Relaxed crystal structures

LiMgAgHg (F-43m), relaxed in r2SCAN:
{"group": "F-43m", "cell": {"a": 6.595}, "sites": [["Li", "4a", 0, 0, 0], ["Mg", "4b", 0.5, 0.5, 0.5], ["Ag", "4c", 0.25, 0.25, 0.25], ["Hg", "4d", 0.75, 0.75, 0.75]]}

AgHg4 (Im-3m), relaxed in r2SCAN:
{"group": "Im-3m", "cell": {"a": 6.492}, "sites": [["Ag", "2a", 0, 0, 0], ["Hg", "8c", 0.25, 0.25, 0.25]]}

LiHg3 (Pm-3m), relaxed in r2SCAN:
{"group": "Pm-3m", "cell": {"a": 4.432}, "sites": [["Li", "1a", 0, 0, 0], ["Hg", "3c", 0, 0.5, 0.5]]}

LiHg4 (Im-3m), relaxed in r2SCAN:
{"group": "Im-3m", "cell": {"a": 6.294}, "sites": [["Li", "2a", 0, 0, 0], ["Hg", "8c", 0.25, 0.25, 0.25]]}

LiHg5 (P-62m), relaxed in r2SCAN:
{"group": "P-62m", "cell": {"a": 5.64, "c": 5.099}, "sites": [["Li", "1a", 0, 0, 0], ["Hg", "2c", "1/3", "2/3", 0], ["Hg", "3g", 0.32, 0, 0.5]]}

LiHg3 (Fm-3m), relaxed in r2SCAN:
{"group": "Fm-3m", "cell": {"a": 7.044}, "sites": [["Li", "4a", 0, 0, 0], ["Hg", "4b", 0.5, 0.5, 0.5], ["Hg", "8c", 0.25, 0.25, 0.25]]}

AgHg3 (Pm-3m), relaxed in r2SCAN:
{"group": "Pm-3m", "cell": {"a": 4.44}, "sites": [["Ag", "1a", 0, 0, 0], ["Hg", "3c", 0, 0.5, 0.5]]}

LiMg3 (Fm-3m), relaxed in PBEsol:
{"group": "Fm-3m", "cell": {"a": 6.986}, "sites": [["Li", "4a", 0, 0, 0], ["Mg", "4b", 0.5, 0.5, 0.5], ["Mg", "8c", 0.25, 0.25, 0.25]]}

LiHg2 (P6/mmm), relaxed in r2SCAN:
{"group": "P6/mmm", "cell": {"a": 4.897, "c": 3.091}, "sites": [["Li", "1a", 0, 0, 0], ["Hg", "2d", "1/3", "2/3", 0.5]]}
